Relaxed surfaces of TiAl3 (Pm-3m)

Miller indices refer to the conventional cell with roughly a = 3.9 Å. A slab's termination, or an adsorbate's site, needn't be the most stable one. Unless it was free, the lattice is the bulk crystal's, which may come from another functional.

A (111) slab (12 Al and 4 Ti atoms), relaxed in RPBE:
16
Lattice="5.6702 0 0 2.8351 4.9106 0 0 0 21.6446" pbc="T T F"
Al 4.26 2.459 7.163
Al 7.081 2.459 7.163
Al 5.67 4.903 7.163
Ti 0 0 7.486
Al 1.436 0.829 9.628
Al 4.234 0.829 9.628
Al 2.835 3.252 9.628
Ti 5.67 3.274 9.751
Ti 2.835 1.637 11.894
Al 5.67 1.658 12.016
Al 4.271 4.081 12.016
Al 7.069 4.081 12.016
Ti 0 0 14.158
Al 2.835 0.008 14.482
Al 1.424 2.451 14.482
Al 4.246 2.451 14.482

A (111) slab with H added as an adsorbate (12 Al, 1 H and 4 Ti atoms), relaxed in RPBE with the first 8 atoms held:
17
Lattice="5.6702 0 0 2.8351 4.9106 0 0 0 21.6446" pbc="T T F"
Al 4.26 2.459 5.913
Al 7.081 2.459 5.913
Al 5.67 4.903 5.913
Ti 0 0 6.236
Al 1.436 0.829 8.378
Al 4.234 0.829 8.378
Al 2.835 3.252 8.378
Ti 5.67 3.274 8.501
Ti 2.824 1.63 10.688
Al 7.092 4.095 10.723
Al 5.665 1.657 10.765
Al 4.268 4.078 10.765
Ti 0.027 0.016 12.925
Al 4.216 2.434 13.196
Al 7.09 2.506 13.152
Al 5.715 4.887 13.152
H 1.392 0.803 14.072

A (111) slab with H added as an adsorbate (12 Al, 1 H and 4 Ti atoms), relaxed in RPBE with the first 8 atoms held:
17
Lattice="5.6702 0 0 2.8351 4.9106 0 0 0 21.6446" pbc="T T F"
Al 4.26 2.459 5.913
Al 7.081 2.459 5.913
Al 5.67 4.903 5.913
Ti 0 0 6.236
Al 1.436 0.829 8.378
Al 4.234 0.829 8.378
Al 2.835 3.252 8.378
Ti 5.67 3.274 8.501
Ti 2.835 1.637 10.618
Al 5.67 1.657 10.772
Al 4.27 4.082 10.772
Al 7.07 4.082 10.772
Ti 0 0 12.962
Al 2.835 0.007 13.263
Al 1.423 2.452 13.263
Al 4.247 2.452 13.263
H 0 0 14.721

A (111) slab with OH added as an adsorbate (12 Al, 1 H, 1 O and 4 Ti atoms), relaxed in RPBE with the first 8 atoms held:
18
Lattice="5.6702 0 0 2.8351 4.9106 0 0 0 21.6446" pbc="T T F"
Al 4.26 2.459 5.913
Al 7.081 2.459 5.913
Al 5.67 4.903 5.913
Ti 0 0 6.236
Al 1.436 0.829 8.378
Al 4.234 0.829 8.378
Al 2.835 3.252 8.378
Ti 5.67 3.274 8.501
Ti 2.829 1.633 10.7
Al 7.08 4.088 10.706
Al 5.665 1.652 10.761
Al 4.263 4.08 10.761
Ti 8.476 4.893 12.873
Al 4.248 2.453 13.117
Al 7.108 2.536 13.184
Al 5.751 4.887 13.183
O 1.537 0.887 14.325
H 1.464 0.844 15.293

A (111) slab with OH added as an adsorbate (12 Al, 1 H, 1 O and 4 Ti atoms), relaxed in RPBE with the first 8 atoms held:
18
Lattice="5.6702 0 0 2.8351 4.9106 0 0 0 21.6446" pbc="T T F"
Al 4.26 2.459 5.913
Al 7.081 2.459 5.913
Al 5.67 4.903 5.913
Ti 0 0 6.236
Al 1.436 0.829 8.378
Al 4.234 0.829 8.378
Al 2.835 3.252 8.378
Ti 5.67 3.274 8.501
Ti 2.851 1.646 10.674
Al 4.241 4.109 10.715
Al 7.095 4.097 10.735
Al 5.671 1.697 10.811
Ti 5.641 0.05 12.971
Al 5.543 4.859 13.021
Al 1.494 2.517 13.12
Al 4.197 2.551 13.265
O 4.808 1.326 14.571
H 4.145 0.954 15.18

A (111) slab with OH added as an adsorbate (12 Al, 1 H, 1 O and 4 Ti atoms), relaxed in RPBE with the first 8 atoms held:
18
Lattice="5.6702 0 0 2.8351 4.9106 0 0 0 21.6446" pbc="T T F"
Al 4.26 2.459 5.913
Al 7.081 2.459 5.913
Al 5.67 4.903 5.913
Ti 0 0 6.236
Al 1.436 0.829 8.378
Al 4.234 0.829 8.378
Al 2.835 3.252 8.378
Ti 5.67 3.274 8.501
Ti 2.839 1.634 10.56
Al 5.673 1.64 10.839
Al 4.252 4.092 10.827
Al 7.086 4.088 10.842
Al 2.8 0.051 13.171
Al 1.43 2.448 13.18
Al 4.189 2.46 13.165
Ti 5.627 0.027 13.595
O 5.566 0.06 15.414
H 4.984 0.49 16.055
